Relaxed structures: Pm-3m YPt3(111) on Fm-3m LiI(100)

3 cells of YPt3(111) on 5 of LiI(100), with [10-1] along [001]; the film is strained by +3.3% and −0.6% in the plane and −0.9% along its normal. The learned potential PET-MAD placed the film on the substrate, for up to three pairs of terminations. DFT then relaxed up to 6 Å on each side of the interface, with the rest of the substrate held and the rest of the film rigid, and the same atoms of each slab alone.

The interface (35 I, 35 Li, 45 Pt and 15 Y atoms), relaxed in r2SCAN+rVV10:
130
Lattice="4.2215 4.2215 0 -12.6645 8.443 0 0 0 44.8" pbc="T T F"
I -2.106 2.107 7.27
I -6.327 6.328 7.27
I -2.106 6.328 7.27
I -10.549 10.55 7.27
I -6.327 10.55 7.27
Li -4.216 4.223 7.536
Li 0.005 4.223 7.536
Li -12.659 8.444 7.536
Li -8.438 8.444 7.536
Li -4.216 8.444 7.536
Li -2.097 2.118 10.199
Li -6.319 6.339 10.199
Li -2.097 6.339 10.199
Li -10.54 10.561 10.199
Li -6.319 10.561 10.199
I -4.218 4.219 10.33
I 0.003 4.219 10.33
I -12.661 8.441 10.33
I -8.44 8.441 10.33
I -4.218 8.441 10.33
Li 0 0 13.249
I -2.111 2.111 13.249
I 2.111 2.111 13.249
Li -4.221 4.221 13.249
Li 0 4.221 13.249
I -6.332 6.332 13.249
I -2.111 6.332 13.249
Li -8.443 8.443 13.249
Li -4.221 8.443 13.249
I -6.332 10.554 13.249
I 0 0 16.234
Li -2.111 2.111 16.234
Li 2.111 2.111 16.234
I -4.221 4.221 16.234
I 0 4.221 16.234
Li -6.332 6.332 16.234
Li -2.111 6.332 16.234
I -8.443 8.443 16.234
I -4.221 8.443 16.234
Li -6.332 10.554 16.234
Li 0 0 19.219
I -2.111 2.111 19.219
I 2.111 2.111 19.219
Li -4.221 4.221 19.219
Li 0 4.221 19.219
I -6.332 6.332 19.219
I -2.111 6.332 19.219
Li -8.443 8.443 19.219
Li -4.221 8.443 19.219
I -6.332 10.554 19.219
Li -2.094 2.032 22.038
Li -2.175 6.278 22.095
Li -6.423 6.413 22.093
I -8.386 8.494 22.144
Li -10.519 10.567 22.09
Li -6.314 10.643 22.081
I -0.015 0.057 22.176
I -4.252 4.157 22.22
I -0.08 4.239 22.211
I -4.176 8.387 22.242
I 2.011 2.368 25.032
Li -4.492 3.85 24.985
I -6.057 10.655 24.971
I -2.216 6.105 25.249
I -6.165 6.126 25.415
I -2.372 1.987 25.509
Li -0.4 3.921 25.591
Li -4.114 8.405 25.578
Li -11.825 8.657 26.073
Li -8.371 9.772 26.104
Y 1.928 3.938 28.011
Y -3.743 5.402 28.041
Y -9.399 6.736 27.984
Pt -3.111 2.581 28.097
Pt -6.566 6.16 28.126
Pt -0.172 1.863 28.172
Pt -0.865 4.63 28.184
Pt -1.647 7.457 28.154
Pt -4.48 8.176 28.211
Pt -7.28 8.853 28.224
Pt -10.081 9.517 28.166
Pt -7.982 11.646 28.215
Pt 1.408 2.357 30.444
Y -1.413 3.017 30.434
Pt -4.2 3.716 30.39
Pt 3.488 4.415 30.444
Pt 0.719 5.139 30.435
Pt -2.167 5.815 30.438
Pt -7.773 7.17 30.444
Y -2.817 8.624 30.434
Pt -4.956 6.493 30.461
Pt -10.559 7.923 30.458
Pt -5.632 9.378 30.464
Y -8.469 10.017 30.473
Pt -1.921 1.398 32.77
Pt 0.189 3.509 32.77
Pt -2.625 4.212 32.77
Pt -5.439 4.916 32.77
Pt -8.254 5.62 32.77
Y -0.514 6.323 32.77
Pt -3.329 7.027 32.77
Y -6.143 7.73 32.77
Pt -8.957 8.434 32.77
Y -11.772 9.137 32.77
Pt -6.847 10.545 32.77
Pt -9.661 11.248 32.77
Pt -0.303 1.89 35.097
Pt -3.077 2.602 35.092
Y 1.812 3.997 35.092
Pt -1.012 4.666 35.091
Y -3.816 5.404 35.092
Pt -6.641 6.073 35.091
Y -9.445 6.812 35.092
Pt -1.71 7.519 35.097
Pt -4.484 8.23 35.092
Pt -7.338 8.926 35.097
Pt -10.112 9.637 35.092
Pt -8.048 11.701 35.091
Pt 1.336 2.395 37.377
Pt -4.293 3.802 37.377
Pt 3.42 4.477 37.378
Pt 0.625 5.185 37.371
Pt -2.209 5.884 37.378
Pt -5.004 6.592 37.371
Pt -7.837 7.291 37.378
Pt -10.632 7.999 37.371
Pt -5.7 9.431 37.377
Y -1.485 3.075 37.572
Y -2.892 8.704 37.572
Y -8.521 10.111 37.572

The strained slab of Pm-3m YPt3(111) alone (45 Pt and 15 Y atoms), relaxed in r2SCAN+rVV10:
60
Lattice="4.2215 4.2215 0 -12.6645 8.443 0 0 0 23.04" pbc="T T F"
Y 1.889 3.907 6.755
Y -3.74 5.314 6.755
Y -9.369 6.721 6.755
Pt -0.215 1.791 6.945
Pt -3.017 2.499 6.936
Pt -0.928 4.592 6.935
Pt -6.557 5.999 6.935
Pt -1.622 7.42 6.945
Pt -4.424 8.127 6.936
Pt -7.251 8.827 6.945
Pt -10.053 9.535 6.936
Pt -7.964 11.628 6.935
Pt 1.414 2.314 9.194
Y -1.411 2.984 9.198
Pt -4.215 3.721 9.194
Pt 3.483 4.382 9.195
Pt 0.703 5.091 9.194
Pt -2.146 5.789 9.195
Pt -4.926 6.498 9.194
Pt -7.774 7.196 9.195
Pt -10.555 7.905 9.194
Y -2.818 8.613 9.198
Pt -5.622 9.35 9.194
Y -8.447 10.02 9.198
Pt -1.905 1.372 11.521
Pt 0.205 3.482 11.521
Pt -2.609 4.186 11.521
Pt -5.423 4.89 11.521
Pt -8.238 5.593 11.521
Y -0.498 6.297 11.521
Pt -3.313 7 11.521
Y -6.127 7.704 11.521
Pt -8.941 8.407 11.521
Y -11.756 9.111 11.521
Pt -6.83 10.518 11.521
Pt -9.645 11.222 11.521
Pt -0.287 1.864 13.848
Pt -3.061 2.575 13.842
Y 1.829 3.971 13.842
Pt -0.996 4.639 13.842
Y -3.8 5.378 13.842
Pt -6.625 6.046 13.842
Y -9.429 6.785 13.842
Pt -1.694 7.493 13.848
Pt -4.468 8.204 13.842
Pt -7.322 8.9 13.848
Pt -10.096 9.611 13.842
Pt -8.032 11.675 13.842
Pt 1.352 2.368 16.127
Pt -4.277 3.775 16.127
Pt 3.436 4.45 16.128
Pt 0.641 5.158 16.121
Pt -2.193 5.858 16.128
Pt -4.988 6.566 16.121
Pt -7.821 7.265 16.128
Pt -10.616 7.973 16.121
Pt -5.684 9.404 16.127
Y -1.469 3.049 16.323
Y -2.876 8.677 16.323
Y -8.505 10.085 16.323
